Relaxed structures from a DFT study of Co on N's site in free-standing monolayer h-BN

They can include metastable forms and reference structures, such as a clean host or a free molecule. Learned potentials proposed many of the starting structures, and made any amorphous part.

A slab (B81CoN80, charge +2, net moment 2 μB), relaxed in r2SCAN+rVV10:
162
Lattice="22.4948 0 0 -11.2474 19.4811 0 0 0 16" pbc="T T F"
Co -0.001 1.428 7.085
B 1.348 2.224 8.253
B 21.147 2.224 8.255
B 11.247 19.379 8.299
N 2.515 1.439 8.42
N 19.98 1.44 8.423
N -1.254 3.621 8.462
N 1.254 3.621 8.46
B 0 4.353 8.517
N -9.991 18.748 8.475
N 9.991 18.748 8.476
B -8.728 19.467 8.497
B 8.728 19.468 8.499
B 3.779 2.173 8.568
B 18.716 2.174 8.574
N 3.755 3.61 8.613
N 18.74 3.61 8.622
B 2.521 4.349 8.597
B 19.974 4.349 8.603
B 9.992 17.288 8.634
B 12.503 17.289 8.634
N -7.498 18.759 8.629
N 7.498 18.76 8.633
B 5.01 0 8.679
B 17.486 0 8.685
N 5.005 1.444 8.658
N 17.491 1.444 8.665
B 6.259 2.169 8.736
B 16.236 2.169 8.744
B 5.012 4.336 8.717
B 17.483 4.336 8.727
N -2.503 5.775 8.701
N 0 5.772 8.653
N 2.503 5.775 8.694
B -1.255 6.502 8.716
B 1.255 6.502 8.712
N -8.747 16.591 8.717
N 8.747 16.591 8.717
N 11.248 16.59 8.679
B -7.493 17.308 8.709
B 7.494 17.308 8.712
B 7.503 0 8.792
B 9.998 0.001 8.849
B 14.993 0 8.798
N 7.5 1.444 8.787
N 9.998 1.443 8.849
N 14.995 1.444 8.794
B 8.752 2.167 8.827
B 13.743 2.167 8.833
N 6.251 3.609 8.754
N 8.749 3.608 8.839
N 13.746 3.608 8.845
N 16.244 3.609 8.764
B 7.504 4.331 8.814
B 14.991 4.331 8.823
N 5.001 5.773 8.769
N 7.5 5.773 8.841
N 14.995 5.773 8.85
N 17.494 5.773 8.78
B 3.758 6.499 8.763
B 6.253 6.497 8.826
B 16.242 6.497 8.836
B 18.738 6.499 8.771
N -3.751 7.937 8.824
N -1.25 7.934 8.788
N 1.25 7.934 8.785
N 3.751 7.937 8.816
B -2.501 8.661 8.827
B 0 8.659 8.809
B 2.502 8.661 8.822
N -7.498 14.429 8.838
N 7.499 14.429 8.838
N 9.998 14.429 8.819
N 12.497 14.429 8.819
B -6.247 15.149 8.829
B 6.247 15.149 8.83
B 8.747 15.142 8.796
B 11.248 15.138 8.778
B 13.748 15.142 8.796
N -6.25 16.596 8.779
N -3.751 16.596 8.836
N 3.751 16.596 8.839
N 6.251 16.596 8.782
B -4.997 17.316 8.79
B -2.498 17.317 8.847
B 2.498 17.317 8.85
B 4.998 17.316 8.794
N -5 18.761 8.755
N -2.5 18.76 8.833
N 2.5 18.76 8.837
N 5 18.761 8.761
B 12.498 0.001 8.851
N 12.497 1.443 8.852
B 11.248 2.164 8.859
N 11.248 3.608 8.869
B 9.998 4.331 8.867
B 12.497 4.331 8.87
N 9.998 5.772 8.884
N 12.497 5.772 8.888
B 8.751 6.495 8.877
B 11.248 6.493 8.898
B 13.744 6.495 8.883
N 6.25 7.937 8.86
N 8.749 7.937 8.896
N 11.248 7.937 8.911
N 13.747 7.937 8.902
N 16.245 7.937 8.869
B 5.003 8.66 8.854
B 7.5 8.657 8.888
B 9.997 8.659 8.91
B 12.498 8.659 8.913
B 14.995 8.657 8.895
B 17.492 8.66 8.862
N -4.999 10.101 8.885
N -2.5 10.1 8.863
N 0 10.099 8.852
N 2.5 10.1 8.859
N 5 10.101 8.878
N 7.499 10.101 8.898
N 9.998 10.101 8.912
N 12.497 10.101 8.915
N 14.996 10.101 8.904
B -6.248 10.823 8.896
B -3.75 10.822 8.881
B -1.251 10.823 8.869
B 1.251 10.823 8.866
B 3.75 10.822 8.876
B 6.249 10.823 8.891
B 8.75 10.822 8.903
B 11.248 10.819 8.908
B 13.746 10.822 8.906
N -6.249 12.265 8.89
N -3.749 12.266 8.888
N -1.25 12.265 8.885
N 1.25 12.265 8.884
N 3.75 12.266 8.885
N 6.249 12.265 8.887
N 8.749 12.265 8.887
N 11.248 12.265 8.887
N 13.747 12.265 8.889
B -7.498 12.983 8.876
B -5 12.987 8.882
B -2.499 12.988 8.886
B 0 12.986 8.887
B 2.499 12.988 8.885
B 5 12.987 8.88
B 7.498 12.983 8.874
B 9.997 12.982 8.868
B 12.498 12.982 8.869
N -5 14.431 8.862
N -2.5 14.431 8.881
N 0 14.43 8.887
N 2.5 14.431 8.88
N 5 14.431 8.862
B -3.749 15.15 8.861
B -1.251 15.153 8.88
B 1.251 15.153 8.881
B 3.749 15.15 8.862
N -1.25 16.595 8.87
N 1.251 16.595 8.871
B 0 17.316 8.868
N 0 18.76 8.86

A slab (B81CoN80, charge +1, net moment 1 μB), relaxed in r2SCAN+rVV10:
162
Lattice="22.4948 0 0 -11.2474 19.4811 0 0 0 16" pbc="T T F"
Co 0.067 1.483 7.115
B 1.363 2.23 8.254
B 21.151 2.179 8.268
B 11.214 19.393 8.269
N -1.246 3.6 8.385
N -10.003 18.767 8.383
B 2.518 0.001 8.473
N 2.53 1.45 8.475
N 19.975 1.432 8.512
N 1.271 3.63 8.477
B 0.01 4.344 8.476
B 19.98 4.336 8.533
B 12.496 17.3 8.531
N 9.979 18.748 8.513
B 3.784 2.177 8.644
B 18.719 2.168 8.628
N 18.744 3.606 8.605
B 2.527 4.352 8.646
N -2.499 5.767 8.606
N 0.002 5.767 8.603
B -1.251 6.497 8.633
N -8.752 16.598 8.603
N 11.245 16.594 8.604
B -7.496 17.313 8.629
B 9.987 17.292 8.627
N -7.501 18.764 8.599
B 8.719 19.464 8.571
B 5.007 0.002 8.691
N 5.01 1.446 8.721
N 17.489 1.442 8.73
N 3.761 3.614 8.696
B 17.487 4.333 8.694
N 2.507 5.78 8.725
N 17.496 5.771 8.706
B 1.256 6.499 8.696
B 18.741 6.495 8.679
N -3.749 7.933 8.718
N -1.249 7.931 8.702
B -2.501 8.658 8.727
B 0 8.659 8.748
B -7.499 12.986 8.75
N -7.501 14.432 8.715
N 12.496 14.431 8.704
B 11.246 15.142 8.692
B 13.746 15.147 8.676
B -6.249 15.15 8.724
N -6.253 16.598 8.698
N 8.744 16.59 8.73
B -4.998 17.316 8.744
N 7.491 18.755 8.704
B 7.502 0.001 8.807
B 14.99 0 8.839
N 7.502 1.444 8.829
N 14.995 1.443 8.828
B 6.263 2.169 8.797
B 13.743 2.166 8.85
B 16.235 2.167 8.777
N 6.255 3.61 8.825
N 13.748 3.609 8.843
N 16.246 3.608 8.761
B 5.015 4.338 8.79
B 14.993 4.332 8.803
N 5.005 5.776 8.826
N 14.997 5.773 8.797
B 3.761 6.503 8.8
B 13.746 6.496 8.827
B 16.243 6.496 8.76
N 1.25 7.933 8.755
N 3.752 7.939 8.831
N 13.748 7.937 8.821
N 16.247 7.936 8.768
B -5.001 8.658 8.752
B 2.502 8.66 8.81
B 12.498 8.659 8.836
B 14.996 8.659 8.794
N -4.999 10.1 8.766
N -2.5 10.098 8.762
N -0.001 10.097 8.789
N 2.499 10.099 8.837
N 12.498 10.102 8.82
N 14.997 10.101 8.788
B -6.249 10.822 8.773
B -3.75 10.822 8.77
B -1.251 10.822 8.787
B 1.249 10.822 8.825
B 11.249 10.821 8.826
B 13.747 10.822 8.793
N -6.25 12.266 8.764
N -3.751 12.265 8.781
N -1.251 12.264 8.81
N 1.248 12.264 8.844
N 8.749 12.266 8.84
N 11.248 12.266 8.795
N 13.746 12.266 8.766
B -5 12.986 8.769
B -2.501 12.986 8.8
B -0.002 12.986 8.835
B 7.498 12.983 8.848
B 9.998 12.983 8.801
B 12.497 12.983 8.757
N -5.002 14.431 8.76
N -2.502 14.43 8.809
N -0.002 14.429 8.848
N 7.498 14.428 8.826
N 9.998 14.43 8.759
B 6.246 15.146 8.838
B 8.745 15.141 8.775
B -3.75 15.151 8.784
B -1.251 15.151 8.834
N -3.753 16.596 8.786
N -1.252 16.595 8.843
N 6.247 16.593 8.816
B -2.5 17.316 8.822
B 4.993 17.313 8.833
B 7.49 17.306 8.754
N -5.001 18.762 8.75
N -2.501 18.76 8.834
N 4.996 18.759 8.816
B 6.235 19.479 8.754
B 9.998 0.001 8.861
B 12.495 0 8.871
N 9.999 1.444 8.872
N 12.497 1.444 8.871
B 8.754 2.167 8.862
B 11.248 2.166 8.877
N 8.752 3.609 8.876
N 11.25 3.609 8.879
B 7.507 4.334 8.864
B 10.002 4.332 8.883
B 12.497 4.331 8.862
N 7.503 5.775 8.877
N 10.001 5.774 8.884
N 12.499 5.773 8.857
B 6.257 6.499 8.864
B 8.753 6.497 8.885
B 11.25 6.496 8.87
N 6.252 7.939 8.876
N 8.751 7.938 8.884
N 11.25 7.938 8.862
B 5.004 8.662 8.863
B 7.503 8.66 8.882
B 10.001 8.659 8.87
N 5 10.102 8.872
N 7.5 10.102 8.878
N 10 10.102 8.855
B 3.75 10.823 8.862
B 6.251 10.823 8.876
B 8.75 10.822 8.86
N 3.749 12.265 8.869
N 6.249 12.265 8.869
B 2.498 12.986 8.863
B 4.998 12.985 8.87
N 2.498 14.429 8.868
N 4.998 14.429 8.864
B 3.747 15.149 8.867
B 1.248 15.151 8.863
N 1.248 16.594 8.868
N 3.748 16.594 8.861
B -0.002 17.316 8.862
B 2.496 17.315 8.867
N -0.001 18.76 8.869
N 2.498 18.759 8.864

A slab (B81CoN80), relaxed in r2SCAN+rVV10:
162
Lattice="22.4948 0 0 -11.2474 19.4811 0 0 0 16" pbc="T T F"
Co -0.008 1.443 7.078
B 1.31 2.201 8.117
B 21.18 2.2 8.133
B 11.245 19.41 8.124
N 2.518 1.443 8.399
N 19.976 1.443 8.429
N -1.26 3.624 8.419
N 1.259 3.624 8.408
N -9.989 18.743 8.404
N 9.987 18.743 8.422
B 0 4.336 8.479
B -8.742 19.478 8.463
B 8.742 19.478 8.496
B 3.757 2.165 8.578
B 18.738 2.165 8.611
N 3.753 3.61 8.62
N 18.742 3.609 8.644
B -2.503 4.335 8.6
B 2.503 4.336 8.587
N 11.247 16.591 8.63
B -9.994 17.31 8.583
B 9.994 17.31 8.602
N -7.499 18.76 8.632
B 4.999 0 8.701
B 17.497 0 8.75
N 5.002 1.443 8.69
N 17.494 1.443 8.733
B 4.999 4.329 8.731
B 17.496 4.329 8.748
N -2.501 5.775 8.712
N 0 5.771 8.655
N 2.501 5.774 8.709
B -1.249 6.493 8.725
B 1.25 6.493 8.726
B 11.248 15.152 8.737
N -8.746 16.592 8.689
N 8.747 16.593 8.728
B -7.498 17.317 8.699
B 7.499 17.317 8.748
N 7.5 18.76 8.679
B 7.497 0 8.823
N 7.498 1.443 8.818
B 6.249 2.164 8.764
B 8.748 2.164 8.85
B 16.246 2.165 8.8
N 6.249 3.608 8.775
N 8.748 3.607 8.849
N 16.247 3.608 8.799
B 7.498 4.329 8.824
B 14.997 4.329 8.837
N 4.999 5.772 8.785
N 7.498 5.772 8.84
N 14.997 5.772 8.84
N 17.496 5.772 8.787
B -3.749 6.494 8.778
B 3.75 6.494 8.783
B 6.248 6.493 8.833
B 16.247 6.493 8.826
N -3.749 7.937 8.825
N -1.249 7.935 8.805
N 1.25 7.935 8.812
N 3.749 7.936 8.844
N 16.247 7.937 8.843
B -4.998 8.658 8.844
B -2.499 8.657 8.835
B 0 8.657 8.833
B 13.747 10.823 8.847
N 11.248 12.266 8.838
N 13.747 12.266 8.835
B -7.498 12.988 8.832
B 9.998 12.988 8.838
B 12.497 12.988 8.818
N -7.498 14.43 8.806
N -4.999 14.431 8.848
N 9.998 14.43 8.795
N 12.498 14.43 8.773
B -8.747 15.151 8.759
B -6.249 15.153 8.812
B 8.748 15.152 8.798
N -6.249 16.596 8.777
N -3.75 16.596 8.85
N 6.251 16.596 8.833
B -4.999 17.317 8.803
N -5 18.76 8.782
N 5.001 18.76 8.833
B 9.998 0 8.882
B 12.498 0 8.898
B 14.998 0 8.864
N 9.998 1.443 8.876
N 12.498 1.443 8.89
N 14.997 1.443 8.854
B 11.248 2.164 8.882
B 13.748 2.165 8.872
N 11.248 3.607 8.874
N 13.747 3.608 8.864
B 9.998 4.329 8.863
B 12.498 4.329 8.868
N 9.998 5.772 8.861
N 12.497 5.772 8.861
B 8.748 6.493 8.858
B 11.248 6.494 8.862
B 13.747 6.494 8.853
N 6.249 7.936 8.866
N 8.748 7.937 8.868
N 11.248 7.937 8.859
N 13.747 7.937 8.852
B 2.499 8.657 8.852
B 4.999 8.658 8.873
B 7.498 8.658 8.877
B 9.998 8.658 8.866
B 12.497 8.658 8.855
B 14.997 8.658 8.85
N -4.998 10.101 8.859
N -2.499 10.1 8.867
N 0 10.1 8.878
N 2.499 10.1 8.894
N 4.999 10.101 8.901
N 7.499 10.101 8.89
N 9.998 10.101 8.867
N 12.497 10.101 8.852
N 14.997 10.101 8.851
B -6.248 10.823 8.855
B -3.748 10.822 8.868
B -1.249 10.822 8.882
B 1.25 10.822 8.898
B 3.749 10.822 8.907
B 6.249 10.823 8.901
B 8.748 10.823 8.878
B 11.248 10.823 8.854
N -6.248 12.266 8.851
N -3.749 12.266 8.874
N -1.249 12.265 8.897
N 1.25 12.265 8.915
N 3.75 12.266 8.92
N 6.249 12.266 8.905
N 8.749 12.266 8.871
B -4.999 12.988 8.859
B -2.499 12.987 8.887
B 0 12.987 8.91
B 2.5 12.987 8.921
B 5 12.988 8.912
B 7.499 12.988 8.881
N -2.499 14.431 8.886
N 0 14.43 8.913
N 2.5 14.431 8.922
N 5 14.431 8.903
N 7.499 14.431 8.858
B -3.749 15.152 8.862
B -1.249 15.152 8.899
B 1.25 15.152 8.918
B 3.75 15.152 8.909
B 6.25 15.153 8.867
N -1.25 16.595 8.896
N 1.251 16.595 8.915
N 3.751 16.596 8.897
B -2.5 17.317 8.871
B 0 17.317 8.905
B 2.501 17.317 8.905
B 5.001 17.317 8.856
N -2.5 18.76 8.864
N 0 18.76 8.9
N 2.501 18.76 8.897

A slab (B81CoN80, charge +1, net moment 1 μB), relaxed in HSE06:
162
Lattice="22.4557 0 0 -11.2278 19.4472 0 0 0 16" pbc="T T F"
Co 0.068 1.482 7.103
B 1.357 2.223 8.26
B 21.12 2.174 8.287
B 11.195 19.366 8.288
N -1.244 3.59 8.401
N -9.988 18.736 8.4
B 2.511 0.002 8.482
N 2.524 1.448 8.477
N 19.942 1.431 8.517
N 1.269 3.621 8.477
B 0.009 4.334 8.484
B 12.473 17.272 8.549
N 9.963 18.716 8.518
B 3.776 2.173 8.649
B 18.687 2.164 8.637
N 18.711 3.599 8.62
B 2.522 4.343 8.649
B 19.947 4.327 8.55
N -2.494 5.756 8.62
N 0.002 5.755 8.609
B -1.249 6.485 8.643
N -8.738 16.57 8.618
N 11.225 16.566 8.619
B -7.484 17.284 8.64
B 9.971 17.263 8.637
N -7.49 18.732 8.607
B 8.705 19.431 8.575
B 4.997 0.003 8.698
N 5 1.443 8.727
N 17.46 1.44 8.737
N 3.754 3.608 8.7
B 17.457 4.325 8.707
N 2.503 5.769 8.728
N 17.466 5.76 8.719
B 1.254 6.487 8.7
B 18.709 6.483 8.69
N -3.742 7.919 8.727
N -1.247 7.917 8.709
B -2.497 8.643 8.734
N -7.488 14.408 8.725
N 12.474 14.406 8.717
B -6.239 15.124 8.732
B 11.227 15.116 8.706
B 13.722 15.121 8.688
N -6.243 16.57 8.707
N 8.729 16.562 8.737
N 7.479 18.723 8.708
B 7.488 0.001 8.815
B 14.964 0 8.848
B 17.453 -0.002 8.76
N 7.489 1.442 8.837
N 14.969 1.441 8.837
B 6.251 2.166 8.804
B 16.208 2.163 8.786
N 6.244 3.604 8.832
N 16.218 3.602 8.772
B 5.006 4.331 8.796
B 14.967 4.324 8.814
N 4.996 5.766 8.833
N 14.971 5.762 8.809
B 3.754 6.491 8.805
B 13.722 6.484 8.838
B 16.215 6.484 8.77
N 1.248 7.919 8.759
N 3.746 7.925 8.838
N 13.724 7.923 8.831
N 16.218 7.922 8.778
B -4.992 8.643 8.76
B 0 8.643 8.753
B 2.498 8.645 8.816
B 12.476 8.644 8.847
B 14.97 8.644 8.803
N -4.99 10.082 8.772
N -2.496 10.08 8.767
N -0.001 10.079 8.793
N 2.495 10.081 8.843
N 12.476 10.084 8.831
N 14.971 10.084 8.796
B -6.239 10.803 8.781
B -3.744 10.803 8.775
B -1.249 10.803 8.791
B 1.247 10.803 8.83
B 11.229 10.803 8.837
B 13.723 10.803 8.803
N -6.239 12.245 8.771
N -3.744 12.243 8.786
N -1.249 12.242 8.814
N 1.246 12.242 8.85
N 11.229 12.245 8.807
N 13.722 12.245 8.776
B -7.486 12.963 8.758
B -4.991 12.964 8.774
B -2.497 12.964 8.804
B -0.002 12.963 8.839
B 9.981 12.96 8.813
B 12.475 12.961 8.769
N -4.994 14.407 8.766
N -2.498 14.405 8.813
N 7.485 14.404 8.836
N 9.981 14.405 8.77
B -3.744 15.125 8.79
B -1.249 15.125 8.839
B 6.235 15.12 8.847
B 8.73 15.116 8.785
N -3.746 16.568 8.792
N -1.25 16.566 8.849
N 6.237 16.564 8.823
B -4.99 17.286 8.751
B -2.496 17.286 8.828
B 4.985 17.283 8.841
B 7.477 17.276 8.759
N -4.993 18.729 8.758
N -2.497 18.728 8.842
N 4.988 18.727 8.824
B 9.98 0.001 8.869
B 12.473 0 8.88
N 9.982 1.441 8.881
N 12.475 1.441 8.881
B 8.738 2.163 8.872
B 11.229 2.162 8.887
B 13.719 2.163 8.86
N 8.736 3.603 8.886
N 11.23 3.602 8.89
N 13.724 3.602 8.854
B 7.494 4.326 8.873
B 9.984 4.324 8.894
B 12.476 4.324 8.873
N 7.489 5.764 8.888
N 9.983 5.764 8.896
N 12.477 5.763 8.868
B 6.246 6.487 8.873
B 8.738 6.485 8.897
B 11.23 6.484 8.882
N 6.241 7.925 8.886
N 8.736 7.925 8.896
N 11.23 7.924 8.874
B 4.995 8.647 8.872
B 7.49 8.645 8.894
B 9.983 8.644 8.882
N 4.991 10.084 8.882
N 7.487 10.085 8.889
N 9.982 10.085 8.867
B 3.743 10.804 8.87
B 6.24 10.804 8.887
B 8.735 10.803 8.872
N 3.742 12.243 8.878
N 6.238 12.244 8.88
N 8.734 12.245 8.852
B 2.494 12.963 8.87
B 4.989 12.962 8.879
B 7.485 12.961 8.859
N -0.002 14.404 8.853
N 2.494 14.404 8.876
N 4.99 14.404 8.873
B 1.245 15.124 8.87
B 3.74 15.123 8.875
N 1.246 16.565 8.876
N 3.742 16.565 8.869
B -0.002 17.286 8.869
B 2.492 17.285 8.875
N -0.001 18.727 8.877
N 2.494 18.727 8.873

A slab (B81CoN80), relaxed in HSE06:
162
Lattice="22.4557 0 0 -11.2278 19.4472 0 0 0 16" pbc="T T F"
Co 0.023 1.432 7.037
B 1.31 2.189 8.113
B 21.158 2.192 8.072
B 11.236 19.38 8.106
N 19.945 1.442 8.341
N -1.256 3.616 8.349
N 2.515 1.441 8.423
N 1.26 3.614 8.381
B 0.001 4.326 8.421
N -9.97 18.71 8.417
N 9.976 18.71 8.367
B 8.73 19.444 8.406
B 18.707 2.161 8.518
B -2.498 4.327 8.529
B -8.727 19.444 8.497
B 17.466 0 8.625
N 17.462 1.441 8.624
B 3.749 2.161 8.616
N 3.746 3.603 8.641
N 18.709 3.604 8.567
B 2.499 4.326 8.571
N -2.497 5.764 8.648
N 0 5.761 8.582
N 8.732 16.563 8.643
N 11.228 16.562 8.627
B -9.977 17.281 8.608
B 7.486 17.287 8.63
B 9.979 17.28 8.554
N 7.486 18.727 8.558
B 16.218 2.161 8.717
N 16.218 3.601 8.748
B 17.466 4.322 8.695
N 2.497 5.765 8.664
B -3.743 6.482 8.744
B -1.248 6.482 8.654
B 1.247 6.482 8.654
B 3.743 6.483 8.746
N -1.248 7.922 8.737
N 1.247 7.922 8.722
B -0.001 8.643 8.75
B 6.238 15.126 8.74
B 8.732 15.125 8.727
B 11.228 15.126 8.747
N -8.733 16.565 8.749
N 6.238 16.567 8.696
B 4.99 17.287 8.718
N -7.488 18.728 8.692
N 4.991 18.727 8.7
B 4.988 0.001 8.77
B 14.971 0 8.759
N 4.991 1.441 8.752
N 14.97 1.441 8.773
B 6.236 2.161 8.831
B 13.724 2.16 8.838
N 6.236 3.602 8.833
B 4.989 4.322 8.759
B 14.972 4.321 8.832
N 4.99 5.763 8.788
N 17.466 5.762 8.764
B 16.219 6.481 8.848
N -3.742 7.922 8.813
N 3.742 7.924 8.776
B -2.495 8.642 8.801
B 2.494 8.643 8.761
B 4.99 8.643 8.818
N -0.001 10.083 8.795
N 2.494 10.084 8.784
N 4.99 10.084 8.817
B -1.248 10.803 8.837
B 1.247 10.804 8.797
B 3.742 10.804 8.799
B 6.237 10.804 8.834
N 1.247 12.245 8.815
N 3.742 12.245 8.796
N 6.237 12.245 8.81
N 8.732 12.245 8.846
B -0.001 12.965 8.846
B 2.494 12.965 8.804
B 4.99 12.965 8.791
B 7.485 12.965 8.806
B 9.98 12.966 8.84
N 2.494 14.406 8.803
N 4.99 14.406 8.768
N 7.485 14.405 8.758
N 9.98 14.405 8.773
N 12.474 14.406 8.828
B -8.734 15.127 8.831
B 1.247 15.126 8.831
B 3.742 15.126 8.777
N 1.247 16.567 8.835
N 3.742 16.567 8.763
B -7.487 17.288 8.77
B 2.495 17.287 8.8
N 2.495 18.727 8.805
B 7.482 0.001 8.889
B 9.979 0 8.905
B 12.476 0 8.853
N 7.483 1.441 8.889
N 9.98 1.441 8.917
N 12.476 1.44 8.871
B 8.731 2.161 8.914
B 11.228 2.16 8.909
N 8.731 3.601 8.924
N 11.228 3.601 8.93
N 13.724 3.601 8.867
B 7.483 4.321 8.89
B 9.98 4.321 8.939
B 12.476 4.321 8.916
N 7.484 5.762 8.897
N 12.476 5.762 8.942
N 14.972 5.761 8.874
B 6.236 6.482 8.851
B 8.732 6.482 8.93
B 13.724 6.481 8.927
N 6.237 7.923 8.857
N 8.732 7.923 8.928
N 16.219 7.922 8.896
B -4.989 8.642 8.878
B 7.484 8.643 8.889
B 9.98 8.644 8.943
B 14.971 8.642 8.939
N -4.99 10.083 8.916
N -2.495 10.083 8.851
N 7.485 10.084 8.872
N 9.98 10.084 8.926
B -6.237 10.804 8.945
B -3.742 10.803 8.898
B 8.732 10.805 8.884
B 11.227 10.805 8.929
N -3.743 12.244 8.921
N -1.248 12.244 8.865
N 11.227 12.246 8.892
N 13.722 12.246 8.936
B -7.486 12.966 8.933
B -4.991 12.965 8.938
B -2.496 12.965 8.901
B 12.474 12.966 8.89
N -7.487 14.407 8.9
N -4.992 14.407 8.932
N -2.496 14.406 8.911
N -0.001 14.406 8.858
B -6.24 15.128 8.902
B -3.744 15.126 8.921
B -1.248 15.126 8.889
N -6.241 16.568 8.863
N -3.745 16.567 8.913
N -1.248 16.567 8.895
B -4.993 17.288 8.88
B -2.497 17.287 8.908
B -0.001 17.287 8.871
N -4.994 18.728 8.858
N -2.497 18.728 8.909
N 0 18.727 8.88
N 9.98 5.762 8.951
B 11.228 6.482 8.957
N 11.228 7.923 8.963
N 13.724 7.922 8.952
B 12.476 8.643 8.963
N 12.475 10.084 8.958
N 14.971 10.083 8.957
B 13.723 10.805 8.955
N -6.238 12.245 8.95

A slab (B81CoN80, charge +2), relaxed in HSE06:
162
Lattice="22.4557 0 0 -11.2278 19.4472 0 0 0 16" pbc="T T F"
Co 0.079 1.481 7.185
B 1.38 2.237 8.326
B 21.122 2.139 8.404
N -1.222 3.558 8.384
N -10.005 18.771 8.383
B 11.166 19.382 8.405
B 2.516 0.012 8.466
N 2.53 1.454 8.494
N 1.276 3.625 8.492
B 0.021 4.334 8.465
B 19.949 4.315 8.462
N -2.488 5.742 8.483
N 0.006 5.749 8.537
B -1.249 6.481 8.523
B 18.711 6.477 8.536
B 13.717 15.126 8.535
N -8.746 16.582 8.482
B -7.487 17.286 8.523
B 12.464 17.279 8.461
N -7.494 18.738 8.537
B 5.002 0.007 8.627
N 19.942 1.42 8.61
B 3.791 2.182 8.631
B 18.68 2.159 8.641
N 18.717 3.591 8.555
B 17.456 4.323 8.607
B 2.538 4.352 8.63
N 17.469 5.756 8.576
B 1.259 6.489 8.626
B 16.216 6.484 8.618
N -3.74 7.913 8.555
N -1.246 7.911 8.567
N 16.22 7.92 8.607
B -2.497 8.64 8.57
B 0.001 8.641 8.626
B 14.971 8.643 8.635
B 17.464 8.641 8.584
N -4.99 10.08 8.59
N -2.496 10.077 8.599
N 14.971 10.084 8.62
B -6.238 10.804 8.599
B -3.744 10.801 8.598
B -1.251 10.801 8.638
B 13.723 10.804 8.635
N -6.241 12.246 8.59
N -3.746 12.242 8.611
N 13.721 12.248 8.607
B -4.994 12.964 8.598
B -2.499 12.963 8.645
B 12.476 12.962 8.618
B 14.968 12.965 8.583
N -7.493 14.412 8.554
N -4.997 14.408 8.598
N 12.471 14.411 8.575
B -6.241 15.125 8.569
B -3.747 15.124 8.638
B 11.224 15.116 8.607
N -6.247 16.574 8.567
N 11.221 16.575 8.555
B -4.992 17.288 8.626
B 9.963 17.258 8.642
N 9.953 18.721 8.612
B 7.49 0.003 8.717
N 5.006 1.446 8.677
N 17.457 1.437 8.726
B 6.26 2.17 8.739
B 16.203 2.162 8.73
N 3.762 3.613 8.679
N 16.22 3.599 8.682
B 5.018 4.337 8.749
B 14.967 4.323 8.702
N 2.508 5.772 8.676
N 12.48 5.764 8.744
N 14.974 5.761 8.671
B 3.762 6.497 8.739
B 13.724 6.485 8.699
N 1.25 7.917 8.658
N 11.233 7.926 8.744
N 13.726 7.924 8.677
B 2.5 8.646 8.717
B 12.48 8.645 8.701
N -0.001 10.076 8.657
N 2.495 10.081 8.735
N 9.985 10.087 8.744
N 12.478 10.086 8.677
B 1.247 10.802 8.708
B 11.231 10.803 8.699
N -1.251 12.24 8.664
N 1.244 12.24 8.73
N 11.229 12.247 8.672
B -0.004 12.96 8.708
B 9.98 12.961 8.703
N -2.501 14.404 8.663
N -0.006 14.402 8.73
N 9.98 14.408 8.683
B -1.253 15.124 8.708
B 8.727 15.112 8.731
N -3.75 16.569 8.656
N -1.253 16.565 8.73
N 8.725 16.56 8.728
B -2.497 17.287 8.708
N -4.994 18.732 8.658
N -2.498 18.728 8.734
B 8.69 19.422 8.666
B 9.979 0.001 8.77
B 12.471 0 8.796
B 14.958 -0.002 8.799
N 7.493 1.443 8.752
N 9.983 1.441 8.787
N 12.475 1.441 8.793
N 14.967 1.44 8.773
B 8.743 2.165 8.783
B 11.23 2.163 8.792
B 13.717 2.163 8.775
N 6.25 3.607 8.772
N 8.741 3.605 8.799
N 11.233 3.603 8.788
N 13.726 3.602 8.75
B 7.501 4.329 8.796
B 9.988 4.327 8.795
B 12.478 4.325 8.763
N 5.002 5.77 8.771
N 7.495 5.768 8.805
N 9.988 5.766 8.791
B 6.253 6.492 8.796
B 8.744 6.489 8.799
B 11.234 6.485 8.762
N 3.749 7.928 8.752
N 6.245 7.928 8.799
N 8.74 7.927 8.791
B 5 8.65 8.783
B 7.494 8.647 8.796
B 9.986 8.647 8.762
N 4.993 10.086 8.787
N 7.49 10.087 8.789
B 3.743 10.802 8.771
B 6.24 10.805 8.792
B 8.737 10.804 8.763
N 3.74 12.242 8.782
N 6.238 12.244 8.794
N 8.735 12.246 8.751
B 2.491 12.961 8.768
B 4.988 12.961 8.797
B 7.484 12.958 8.776
N 2.49 14.402 8.785
N 4.986 14.402 8.807
N 7.483 14.402 8.774
B 1.242 15.123 8.768
B 3.736 15.12 8.806
B 6.23 15.116 8.8
N 1.242 16.564 8.784
N 3.737 16.563 8.815
N 6.231 16.56 8.806
B -0.005 17.284 8.767
B 2.487 17.284 8.805
B 4.979 17.28 8.814
B 7.469 17.268 8.771
N -0.003 18.726 8.782
N 2.49 18.725 8.806
N 4.982 18.724 8.805
N 7.47 18.718 8.754
B 6.214 19.442 8.77
